Relaxed crystal structures

Rb3TlBe2F8 (P-3m1), relaxed in r2SCAN0:
{"group": "P-3m1", "cell": {"a": 5.799, "c": 8.494}, "sites": [["Rb", "1a", 0, 0, 0], ["Rb", "2d", "1/3", "2/3", 0.2755], ["Tl", "1b", 0, 0, 0.5], ["Be", "2d", "1/3", "2/3", 0.7905], ["F", "2d", "1/3", "2/3", 0.9687], ["F", "6i", 0.1884, 0.8116, 0.7268]]}

BeF2 (P3121), relaxed in r2SCAN0:
{"group": "P3_121", "cell": {"a": 4.676, "c": 5.128}, "sites": [["Be", "3a", 0.4652, 0, "1/3"], ["F", "6c", 0.1391, 0.7248, 0.4473]]}

Tl3F5 (Pnma), relaxed in r2SCAN0:
{"group": "Pnma", "cell": {"a": 11.138, "b": 7.35, "c": 6.832}, "sites": [["Tl", "4c", 0.001, 0.25, 0.0569], ["Tl", "8d", 0.1708, 0.0006, 0.5257], ["F", "4c", 0.0207, 0.25, 0.3714], ["F", "4c", 0.1576, 0.25, 0.8815], ["F", "4c", 0.3161, 0.25, 0.3513], ["F", "8d", 0.0723, 0.5375, 0.1449]]}

Tl3F5 (Pnma), relaxed in r2SCAN0:
{"group": "Pnma", "cell": {"a": 7.948, "b": 6.114, "c": 12.341}, "sites": [["Tl", "4c", 0.1751, 0.25, 0.0626], ["Tl", "4c", 0.6549, 0.25, 0.0836], ["Tl", "4c", 0.0151, 0.25, 0.7541], ["F", "4a", 0, 0, 0], ["F", "4c", 0.038, 0.25, 0.2064], ["F", "4c", 0.2823, 0.25, 0.9045], ["F", "8d", 0.3541, 0.0011, 0.1053]]}

RbF (Fm-3m), relaxed in r2SCAN0:
{"group": "Fm-3m", "cell": {"a": 5.612}, "sites": [["Rb", "4a", 0, 0, 0], ["F", "4b", 0.5, 0.5, 0.5]]}
